Relaxed structures from a DFT study of Be on Ga's site at the Ga core of the 30° Shockley partial in GaAs (F-43m)

They can include metastable forms and reference structures, such as a clean host or a free molecule. Learned potentials proposed many of the starting structures, and made any amorphous part.

The defect in the dipole's cell (As288BeGa287, net moment 1 μB), relaxed in r2SCAN:
576
Lattice="21.4436 -19.6645 0.9696 20.3312 19.6645 -0.8532 0 0 16.0337" pbc="T T T"
As 12.494 9.403 -0.361
Ga 28.729 10.231 -0.279
As 17.193 6.132 -0.184
Ga 26.457 6.948 -0.198
As 19.489 9.397 -0.165
As 26.43 9.396 -0.205
Ga 14.827 10.214 -0.237
Ga 21.805 10.213 -0.157
As 14.851 12.678 -0.213
As 21.916 2.853 -0.064
Ga 17.251 3.677 -0.117
Ga 24.217 3.674 -0.088
As 24.154 6.126 -0.145
Ga 19.512 6.943 -0.149
As 21.81 12.668 -0.125
Ga 17.183 13.49 -0.137
Ga 24.122 13.489 -0.149
As 17.242 15.947 -0.054
As 24.155 15.942 -0.077
Ga 19.578 16.777 -0.024
As 12.899 -0.436 0.098
Ga 15.16 0.396 0.051
Ga 22.041 0.401 0.061
Ga 12.953 -2.89 0.275
Ga 26.878 -2.856 0.253
As 29.296 -6.941 0.403
As 31.641 -3.592 0.399
Ga 10.728 -6.253 0.471
Ga 31.62 -6.076 0.497
As 10.718 -3.847 0.476
As 8.399 -7.001 0.602
Ga 6.126 -2.874 0.729
Ga 33.991 -2.804 0.819
As 6.208 -0.409 0.897
Ga 3.952 0.422 0.962
As 41.196 -0.423 1.101
As 34.107 -0.344 1.144
Ga 38.907 0.415 1.156
As 4.225 2.875 1.202
Ga 6.589 3.67 1.273
As 6.641 6.134 1.37
Ga 34.488 3.76 1.462
As 34.53 6.194 1.517
Be 32.217 0.681 1.596
Ga 8.986 6.919 1.552
Ga 11.327 10.245 1.617
As 11.416 2.794 1.681
As 32.236 2.87 1.655
As 13.686 6.122 1.72
Ga 29.92 6.987 1.682
As 29.899 9.426 1.701
Ga 13.728 3.661 1.793
Ga 27.67 3.695 1.841
As 27.625 6.145 1.798
Ga 16.011 6.942 1.804
As 15.998 9.401 1.781
As 22.961 9.391 1.844
Ga 18.323 10.213 1.835
Ga 25.269 10.207 1.808
As 25.264 12.655 1.838
As 9.514 -0.61 1.941
As 18.432 2.856 1.91
As 25.385 2.855 1.921
Ga 20.741 3.671 1.924
As 20.679 6.124 1.863
Ga 22.989 6.94 1.856
As 18.338 12.67 1.867
Ga 20.66 13.489 1.889
Ga 25.551 0.404 2.035
As 20.71 15.944 1.969
Ga 23.031 16.778 1.953
As 16.273 -0.416 2.101
As 23.247 -0.418 2.064
As 30.314 -0.326 2.063
Ga 11.698 0.365 2.078
Ga 18.57 0.406 2.065
As 18.731 -16.786 2.195
Ga 21.048 -15.956 2.169
As 21.112 -13.5 2.246
As 21.053 -3.683 2.191
Ga 16.399 -2.867 2.211
Ga 23.366 -2.869 2.198
Ga 16.506 -12.665 2.298
Ga 23.435 -12.682 2.259
As 16.506 -10.217 2.326
As 23.458 -10.223 2.288
Ga 18.817 -9.402 2.285
Ga 25.785 -9.41 2.334
As 18.795 -6.95 2.269
As 25.784 -6.947 2.309
Ga 14.154 -6.146 2.343
Ga 21.107 -6.136 2.257
As 14.105 -3.696 2.288
As 28.091 -3.656 2.293
Ga 30.413 -2.781 2.333
Ga 28.112 -6.123 2.38
As 30.45 -10.266 2.484
Ga 11.879 -9.431 2.458
As 11.861 -6.992 2.486
As 32.788 -6.94 2.536
Ga 9.547 -2.963 2.458
Ga 7.236 -6.193 2.621
Ga 35.125 -6.146 2.743
As 7.251 -3.757 2.684
As 35.169 -3.679 2.817
Ga 37.523 -2.882 2.921
Ga 7.523 0.396 2.887
As 2.831 -0.422 2.966
Ga 0.548 0.418 3.022
As 37.682 -0.417 3.121
Ga 35.398 0.456 3.126
As 7.782 2.833 3.284
As 35.611 2.901 3.433
Ga 33.387 6.987 3.544
Ga 10.158 3.579 3.602
Ga 31.071 3.761 3.623
As 10.162 6.068 3.593
As 12.493 9.402 3.648
As 31.077 6.194 3.672
Ga 12.49 6.924 3.697
Ga 28.739 10.225 3.72
As 14.926 2.845 3.84
As 17.188 6.124 3.824
Ga 26.46 6.953 3.806
As 19.488 9.394 3.842
As 26.433 9.401 3.801
Ga 14.822 10.221 3.77
As 14.84 12.689 3.792
As 21.919 2.853 3.938
As 28.816 2.89 3.859
Ga 17.247 3.668 3.893
Ga 24.216 3.676 3.914
As 24.158 6.127 3.859
Ga 19.508 6.938 3.859
Ga 21.805 10.211 3.851
As 21.814 12.666 3.882
Ga 17.174 13.492 3.869
Ga 24.128 13.488 3.858
As 24.172 15.944 3.932
Ga 22.066 0.402 4.047
Ga 28.989 0.448 3.97
As 17.225 15.951 3.952
Ga 19.558 16.778 3.982
As 19.772 -0.418 4.06
As 26.709 -0.418 4.07
Ga 15.066 0.397 4.087
As 22.185 -16.785 4.166
Ga 17.594 -15.951 4.215
Ga 24.519 -15.958 4.18
As 17.579 -3.691 4.209
As 24.55 -3.685 4.225
Ga 19.88 -2.869 4.183
As 12.754 -0.439 4.177
As 17.643 -13.496 4.289
As 24.586 -13.501 4.266
Ga 19.958 -12.678 4.257
Ga 26.921 -12.694 4.332
As 19.972 -10.223 4.286
Ga 15.351 -9.411 4.342
Ga 22.29 -9.408 4.287
As 15.329 -6.964 4.329
As 22.276 -6.952 4.269
Ga 17.633 -6.141 4.274
Ga 24.597 -6.142 4.297
Ga 12.939 -2.886 4.294
Ga 26.871 -2.87 4.259
As 13.05 -10.245 4.428
As 26.951 -10.23 4.353
As 29.294 -6.943 4.414
As 31.638 -3.608 4.415
Ga 29.285 -9.42 4.461
Ga 10.685 -6.154 4.493
Ga 31.623 -6.095 4.509
As 10.648 -3.694 4.51
As 8.391 -6.997 4.606
Ga 6.161 -2.905 4.73
Ga 33.996 -2.879 4.83
As 6.341 -0.44 4.878
Ga 4.043 0.415 4.96
As 41.119 -0.42 5.105
As 34.268 -0.415 5.163
Ga 38.826 0.422 5.16
As 4.24 2.873 5.205
Ga 6.593 3.679 5.272
As 6.643 6.14 5.374
Ga 34.536 3.769 5.48
As 34.534 6.202 5.537
Ga 32.196 0.662 5.642
Ga 8.987 6.922 5.557
Ga 11.327 10.243 5.627
As 11.382 2.778 5.703
As 32.212 3.044 5.675
As 13.676 6.107 5.731
Ga 29.912 6.984 5.694
As 29.899 9.422 5.705
Ga 13.719 3.639 5.808
As 27.617 6.147 5.807
Ga 16.005 6.933 5.811
As 15.994 9.395 5.784
Ga 18.321 10.208 5.841
Ga 25.269 10.201 5.816
As 25.259 12.648 5.849
As 18.441 2.855 5.915
As 25.371 2.856 5.928
Ga 20.749 3.671 5.93
Ga 27.652 3.701 5.86
As 20.682 6.123 5.87
Ga 22.992 6.937 5.863
As 22.96 9.388 5.851
As 18.337 12.667 5.869
Ga 20.659 13.487 5.892
Ga 18.605 0.405 6.043
Ga 25.508 0.405 6.046
As 20.706 15.943 5.966
Ga 23.024 16.779 5.95
As 16.32 -0.425 6.058
As 23.217 -0.423 6.071
As 30.114 -0.416 6.066
As 18.711 -16.785 6.207
Ga 21.035 -15.956 6.178
As 21.049 -3.687 6.202
Ga 16.417 -2.877 6.206
Ga 23.359 -2.874 6.207
Ga 11.622 0.368 6.235
As 21.102 -13.501 6.255
Ga 16.511 -12.661 6.311
Ga 23.425 -12.681 6.269
As 16.507 -10.215 6.339
As 23.451 -10.224 6.297
Ga 18.818 -9.403 6.296
Ga 25.778 -9.416 6.346
As 18.794 -6.952 6.281
As 25.773 -6.955 6.32
Ga 14.168 -6.164 6.339
Ga 21.106 -6.139 6.267
As 14.127 -3.715 6.275
As 28.067 -3.677 6.309
Ga 11.884 -9.453 6.438
As 11.876 -7.019 6.438
Ga 28.101 -6.141 6.394
Ga 30.405 -2.868 6.371
As 30.449 -10.265 6.492
As 32.787 -6.943 6.553
Ga 7.234 -6.214 6.634
Ga 9.53 -3.014 6.615
As 7.228 -3.777 6.718
Ga 35.124 -6.148 6.763
As 35.161 -3.68 6.855
Ga 37.517 -2.883 6.936
As 2.826 -0.418 6.926
Ga 0.542 0.421 6.985
Ga 7.338 0.422 6.967
As 9.514 -0.621 7.239
As 37.663 -0.417 7.159
Ga 35.378 0.459 7.28
As 7.755 2.845 7.295
As 35.598 2.908 7.474
Ga 10.15 3.591 7.626
As 10.154 6.074 7.603
Ga 33.378 6.998 7.569
Ga 31.045 3.777 7.732
As 31.064 6.21 7.691
Ga 12.488 6.923 7.706
As 12.493 9.4 7.657
Ga 28.731 10.216 7.725
As 14.951 2.847 7.847
As 17.196 6.131 7.831
Ga 26.456 6.946 7.823
As 19.488 9.396 7.85
As 26.429 9.392 7.811
Ga 14.825 10.213 7.777
As 14.85 12.678 7.799
As 21.917 2.851 7.95
As 28.794 2.889 7.868
Ga 17.262 3.678 7.898
Ga 24.215 3.673 7.932
As 24.154 6.123 7.87
Ga 19.515 6.941 7.867
Ga 21.804 10.209 7.859
As 21.805 12.663 7.89
Ga 17.182 13.487 7.875
Ga 24.117 13.479 7.866
As 24.136 15.932 7.938
Ga 28.917 0.449 8.03
As 17.239 15.944 7.953
Ga 19.571 16.777 7.986
As 12.97 -0.462 8.128
As 19.751 -0.417 8.077
As 26.652 -0.423 8.071
Ga 15.218 0.406 8.061
Ga 22.048 0.4 8.064
As 22.184 -16.785 8.166
Ga 17.585 -15.951 8.233
Ga 24.519 -15.958 8.182
As 17.574 -3.688 8.222
As 24.536 -3.692 8.234
Ga 19.876 -2.868 8.194
As 17.639 -13.497 8.303
As 24.585 -13.502 8.269
Ga 19.954 -12.68 8.269
Ga 26.921 -12.699 8.341
As 19.97 -10.226 8.297
Ga 22.287 -9.411 8.299
As 15.324 -6.962 8.343
As 22.272 -6.957 8.28
Ga 17.629 -6.14 8.285
Ga 24.59 -6.147 8.308
Ga 12.992 -2.923 8.293
Ga 26.853 -2.873 8.276
As 13.037 -10.225 8.442
As 26.949 -10.235 8.363
Ga 15.346 -9.41 8.354
As 29.291 -6.947 8.427
As 31.644 -3.609 8.447
Ga 29.283 -9.422 8.471
Ga 10.737 -6.307 8.481
Ga 31.621 -6.093 8.524
As 10.76 -3.899 8.487
As 8.399 -7.015 8.611
Ga 6.105 -2.904 8.741
Ga 34.001 -2.81 8.865
As 6.135 -0.432 8.898
Ga 3.894 0.437 8.982
As 41.179 -0.422 9.1
Ga 38.896 0.418 9.152
As 4.218 2.881 9.219
As 34.138 -0.359 9.251
Ga 6.587 3.675 9.294
As 6.637 6.136 9.39
Ga 34.486 3.761 9.52
As 34.53 6.197 9.552
Ga 8.983 6.922 9.572
Ga 11.328 10.242 9.636
As 11.429 2.803 9.692
As 32.187 3.003 9.705
As 13.69 6.125 9.736
Ga 29.9 7.013 9.708
As 29.894 9.444 9.717
As 9.582 -0.627 9.786
Ga 13.746 3.666 9.811
As 27.619 6.142 9.821
Ga 16.016 6.943 9.819
As 16 9.402 9.795
Ga 25.273 10.207 9.826
As 18.441 2.857 9.927
As 25.377 2.856 9.945
Ga 20.749 3.672 9.943
Ga 27.666 3.69 9.899
As 20.683 6.125 9.881
Ga 22.994 6.939 9.876
As 22.964 9.391 9.86
Ga 18.325 10.213 9.851
As 18.337 12.67 9.882
As 25.266 12.656 9.853
Ga 20.658 13.488 9.905
As 30.034 -0.412 10.027
As 20.703 15.944 9.982
Ga 23.021 16.774 9.97
As 16.31 -0.418 10.111
As 23.212 -0.423 10.086
Ga 11.774 0.385 10.064
Ga 18.601 0.408 10.081
Ga 25.5 0.405 10.069
As 18.723 -16.786 10.213
Ga 21.04 -15.956 10.185
As 21.046 -3.687 10.211
Ga 16.42 -2.871 10.226
Ga 23.355 -2.874 10.22
As 21.105 -13.502 10.264
Ga 16.504 -12.663 10.324
Ga 23.428 -12.686 10.278
As 16.506 -10.216 10.348
As 23.45 -10.229 10.307
Ga 18.816 -9.404 10.305
As 18.793 -6.953 10.29
As 25.766 -6.962 10.329
Ga 21.104 -6.139 10.276
As 14.13 -3.709 10.308
As 28.047 -3.688 10.318
Ga 25.775 -9.419 10.355
Ga 14.167 -6.16 10.358
Ga 28.09 -6.146 10.404
Ga 9.565 -3.015 10.422
Ga 30.363 -2.833 10.364
Ga 32.162 0.661 10.4
As 30.449 -10.265 10.502
Ga 11.885 -9.444 10.477
As 11.875 -7.01 10.5
As 32.793 -6.944 10.56
Ga 7.242 -6.202 10.634
As 7.255 -3.759 10.691
Ga 35.133 -6.155 10.764
As 35.188 -3.694 10.844
Ga 7.492 0.398 10.793
Ga 37.543 -2.891 10.939
As 2.805 -0.425 10.981
Ga 0.528 0.421 11.032
As 37.775 -0.436 11.143
Ga 35.5 0.377 11.219
As 7.801 2.818 11.286
As 35.617 2.86 11.462
Ga 10.179 3.584 11.625
As 10.164 6.07 11.605
Ga 33.382 7.001 11.578
Ga 31.082 3.856 11.725
As 31.054 6.267 11.704
Ga 12.493 6.925 11.715
As 12.495 9.401 11.667
Ga 28.738 10.233 11.744
As 17.193 6.128 11.841
Ga 26.462 6.955 11.832
As 26.434 9.404 11.821
Ga 14.826 10.218 11.788
As 14.846 12.682 11.813
As 14.937 2.852 11.857
As 28.844 2.865 11.88
Ga 17.256 3.673 11.91
Ga 24.219 3.674 11.944
As 24.16 6.127 11.881
Ga 19.513 6.942 11.876
As 19.49 9.397 11.859
Ga 21.808 10.214 11.868
As 21.816 12.67 11.898
Ga 17.179 13.487 11.89
Ga 24.131 13.492 11.875
As 24.177 15.947 11.943
As 21.921 2.854 11.962
As 17.235 15.943 11.975
Ga 19.564 16.775 12.003
As 19.774 -0.415 12.094
As 26.637 -0.423 12.103
Ga 15.095 0.405 12.08
Ga 22.068 0.404 12.086
Ga 28.917 0.388 12.055
As 22.181 -16.783 12.18
Ga 17.58 -15.957 12.236
Ga 24.516 -15.957 12.2
As 17.582 -3.687 12.235
As 24.533 -3.693 12.247
Ga 19.882 -2.867 12.207
As 12.794 -0.44 12.15
As 17.643 -13.501 12.309
As 24.585 -13.501 12.284
Ga 19.955 -12.681 12.277
As 19.969 -10.225 12.307
Ga 22.286 -9.411 12.308
As 22.269 -6.956 12.29
Ga 17.635 -6.138 12.295
Ga 24.588 -6.147 12.318
Ga 12.949 -2.89 12.297
Ga 26.847 -2.87 12.288
Ga 26.921 -12.694 12.354
As 26.952 -10.23 12.371
Ga 15.353 -9.404 12.364
As 15.331 -6.958 12.355
As 29.298 -6.94 12.431
As 31.657 -3.588 12.428
As 13.053 -10.232 12.456
Ga 29.286 -9.416 12.48
Ga 10.689 -6.154 12.489
Ga 31.626 -6.075 12.523
As 10.657 -3.694 12.492
As 8.393 -6.989 12.625
Ga 6.168 -2.899 12.744
As 6.371 -0.436 12.844
Ga 34.04 -2.85 12.852
Ga 4.06 0.41 12.948
Ga 32.261 0.652 12.894
As 41.153 -0.425 13.135
As 34.389 -0.433 13.246
Ga 38.873 0.419 13.194
As 4.246 2.868 13.218
Ga 6.605 3.66 13.29
As 6.649 6.128 13.386
Ga 34.517 3.76 13.489
As 34.542 6.198 13.554
Ga 8.99 6.919 13.576
Ga 11.327 10.249 13.642
As 11.401 2.797 13.709
As 32.236 2.979 13.664
As 13.684 6.117 13.748
Ga 29.906 7.009 13.736
As 29.895 9.444 13.738
Ga 13.728 3.653 13.826
As 27.622 6.142 13.829
Ga 16.011 6.94 13.828
As 15.999 9.399 13.804
Ga 25.27 10.208 13.835
As 18.439 2.858 13.936
Ga 27.678 3.688 13.868
As 20.682 6.125 13.889
Ga 22.992 6.94 13.882
As 22.962 9.392 13.87
Ga 18.325 10.212 13.86
As 18.342 12.669 13.891
As 25.263 12.655 13.867
Ga 20.663 13.49 13.911
As 30.263 -0.345 14.017
As 25.386 2.857 13.955
Ga 20.746 3.673 13.952
As 20.716 15.946 13.987
Ga 23.038 16.782 13.97
As 16.3 -0.417 14.084
As 23.225 -0.418 14.117
Ga 11.599 0.372 14.145
Ga 18.59 0.407 14.069
Ga 25.522 0.406 14.106
As 18.72 -16.784 14.222
Ga 21.038 -15.955 14.196
As 21.048 -3.683 14.226
Ga 16.406 -2.868 14.224
Ga 23.359 -2.87 14.233
As 21.107 -13.5 14.273
Ga 16.511 -12.657 14.328
Ga 23.429 -12.679 14.288
As 23.455 -10.222 14.315
Ga 18.818 -9.399 14.316
As 25.779 -6.95 14.335
As 18.794 -6.948 14.303
Ga 21.105 -6.135 14.288
As 14.113 -3.699 14.3
As 28.081 -3.662 14.316
Ga 30.403 -2.786 14.349
As 16.509 -10.211 14.36
Ga 25.781 -9.411 14.363
Ga 14.16 -6.149 14.358
Ga 28.106 -6.125 14.405
As 30.452 -10.266 14.508
Ga 11.878 -9.427 14.46
As 11.864 -6.99 14.46
As 32.789 -6.937 14.565
Ga 9.534 -2.967 14.58
Ga 7.236 -6.197 14.656
As 7.239 -3.761 14.732
Ga 35.129 -6.152 14.783
As 35.178 -3.692 14.873
As 2.862 -0.417 14.941
Ga 7.404 0.404 14.947
Ga 37.529 -2.884 14.957
Ga 0.572 0.419 15.013
As 9.575 -0.602 15.051
As 37.726 -0.424 15.19
Ga 35.451 0.441 15.287
As 7.766 2.835 15.312
As 35.618 2.899 15.473
Ga 10.155 3.581 15.639
As 10.159 6.069 15.618
Ga 33.379 7.01 15.572
Ga 31.107 3.737 15.715
As 31.083 6.183 15.702
Ga 12.488 6.926 15.722
As 14.942 2.845 15.866
As 28.837 2.885 15.878
Ga 29.083 0.445 16.039
As 19.739 -0.414 16.104
As 26.768 -0.405 16.098
As 22.193 -16.785 16.183
Ga 24.528 -15.962 16.2
Ga 17.591 -15.95 16.247
As 17.564 -3.681 16.242
Ga 19.868 -2.865 16.214
As 17.648 -13.495 16.316
As 24.591 -13.504 16.285
Ga 19.96 -12.676 16.286
As 19.976 -10.221 16.314
Ga 22.293 -9.405 16.316
As 22.281 -6.949 16.297
Ga 17.622 -6.133 16.303
Ga 24.602 -6.136 16.324
As 24.557 -3.679 16.252
Ga 26.928 -12.703 16.354
As 26.954 -10.235 16.376
Ga 15.343 -9.4 16.371
As 15.316 -6.952 16.363
As 13.034 -10.212 16.458
Ga 29.286 -9.419 16.486
